Relaxed crystal structures

KLaGeSe4 (P21), relaxed in r2SCAN+rVV10:
{"group": "P2_1", "cell": {"a": 6.899, "b": 7.037, "c": 8.92, "beta": 107.95}, "sites": [["K", "2a", 0.2431, 0, 0.4373], ["La", "2a", 0.2672, 0.0083, 0.9445], ["Ge", "2a", 0.2841, 0.4782, 0.1869], ["Se", "2a", 0.0843, 0.4325, 0.9219], ["Se", "2a", 0.0871, 0.4747, 0.3561], ["Se", "2a", 0.4704, 0.7339, 0.7633], ["Se", "2a", 0.4895, 0.7515, 0.2236]]}

KLaGeS4 (P21), relaxed in r2SCAN+rVV10:
{"group": "P2_1", "cell": {"a": 6.664, "b": 6.705, "c": 8.608, "beta": 107.59}, "sites": [["K", "2a", 0.2313, 0, 0.4345], ["La", "2a", 0.2674, 0.013, 0.9451], ["Ge", "2a", 0.2836, 0.4868, 0.1883], ["S", "2a", 0.0913, 0.4483, 0.9292], ["S", "2a", 0.0865, 0.4845, 0.3497], ["S", "2a", 0.481, 0.7436, 0.766], ["S", "2a", 0.4853, 0.7547, 0.2217]]}

KYGeS4 (P21), relaxed in r2SCAN+rVV10:
{"group": "P2_1", "cell": {"a": 6.463, "b": 6.64, "c": 8.513, "beta": 107.86}, "sites": [["K", "2a", 0.2382, 0, 0.4374], ["Y", "2a", 0.2699, 0.0154, 0.9478], ["Ge", "2a", 0.2786, 0.4805, 0.178], ["S", "2a", 0.0667, 0.4163, 0.9249], ["S", "2a", 0.0764, 0.4784, 0.341], ["S", "2a", 0.4712, 0.7412, 0.7771], ["S", "2a", 0.486, 0.7514, 0.2059]]}

NaLaGeSe4 (P21), relaxed in r2SCAN+rVV10:
{"group": "P2_1", "cell": {"a": 6.869, "b": 7.058, "c": 8.181, "beta": 106.6}, "sites": [["Na", "2a", 0.2531, 0.93, 0.4401], ["La", "2a", 0.2723, -0.0382, 0.9432], ["Ge", "2a", 0.2718, 0.4965, 0.1986], ["Se", "2a", 0.084, 0.5448, 0.9099], ["Se", "2a", 0.0657, 0.5299, 0.3773], ["Se", "2a", 0.5268, 0.7209, 0.7565], ["Se", "2a", 0.5269, 0.7325, 0.2576]]}

CsLaSnSe4 (P21), relaxed in r2SCAN+rVV10:
{"group": "P2_1", "cell": {"a": 7.085, "b": 7.272, "c": 9.755, "beta": 109.21}, "sites": [["Cs", "2a", 0.2475, 0, 0.4403], ["La", "2a", 0.2691, 0.0182, 0.9481], ["Sn", "2a", 0.285, 0.4863, 0.174], ["Se", "2a", 0.0551, 0.4123, 0.9215], ["Se", "2a", 0.0835, 0.4877, 0.3407], ["Se", "2a", 0.4525, 0.7358, 0.785], ["Se", "2a", 0.5055, 0.7666, 0.2027]]}

CsLaGeTe4 (P21), relaxed in r2SCAN+rVV10:
{"group": "P2_1", "cell": {"a": 7.286, "b": 7.708, "c": 10.33, "beta": 110.39}, "sites": [["Cs", "2a", 0.262, 0, 0.4416], ["La", "2a", 0.2664, 0.0126, 0.9473], ["Ge", "2a", 0.2981, 0.4776, 0.1756], ["Te", "2a", 0.0712, 0.4179, 0.9249], ["Te", "2a", 0.1079, 0.4844, 0.3427], ["Te", "2a", 0.4446, 0.7302, 0.7778], ["Te", "2a", 0.5061, 0.7572, 0.2083]]}

CsAcGeTe4 (P21), relaxed in r2SCAN+rVV10:
{"group": "P2_1", "cell": {"a": 7.407, "b": 7.77, "c": 10.397, "beta": 110.24}, "sites": [["Cs", "2a", 0.2528, 0, 0.438], ["Ac", "2a", 0.2649, 0.0139, 0.9462], ["Ge", "2a", 0.3014, 0.4817, 0.1827], ["Te", "2a", 0.088, 0.4373, 0.9281], ["Te", "2a", 0.1127, 0.4858, 0.3478], ["Te", "2a", 0.4496, 0.7333, 0.7715], ["Te", "2a", 0.5058, 0.7589, 0.2171]]}

CsScSnSe4 (Pm), relaxed in r2SCAN+rVV10:
{"group": "Pm", "cell": {"a": 6.677, "b": 3.92, "c": 8.973, "beta": 105}, "sites": [["Cs", "1a", 0.167, 0, 0.5], ["Sc", "1a", 0.0275, 0, -0.0029], ["Sn", "1b", 0.5261, 0.5, -0.0001], ["Se", "1a", 0.4261, 0, 0.1788], ["Se", "1b", 0.9225, 0.5, 0.1725], ["Se", "1a", 0.6293, 0, 0.8214], ["Se", "1b", 0.13, 0.5, 0.8227]]}

CsScSnSe4 (Pmma), relaxed in r2SCAN+rVV10:
{"group": "Pmma", "cell": {"a": 17.279, "b": 3.916, "c": 6.695}, "sites": [["Cs", "2e", 0.25, 0, 0.6878], ["Sc", "2a", 0, 0, 0], ["Sn", "2d", 0, 0.5, 0.5], ["Se", "4i", 0.0895, 0, 0.3347], ["Se", "4j", 0.0876, 0.5, 0.8362]]}

CsLaGeTe4 (P21), relaxed in r2SCAN:
{"group": "P2_1", "cell": {"a": 7.4, "b": 7.791, "c": 10.498, "beta": 110.07}, "sites": [["Cs", "2a", 0.2634, 0, 0.4415], ["La", "2a", 0.2665, 0.0136, 0.9485], ["Ge", "2a", 0.2945, 0.4773, 0.1706], ["Te", "2a", 0.0686, 0.4121, 0.9265], ["Te", "2a", 0.1045, 0.4832, 0.3344], ["Te", "2a", 0.4498, 0.7343, 0.7816], ["Te", "2a", 0.5003, 0.7543, 0.2024]]}
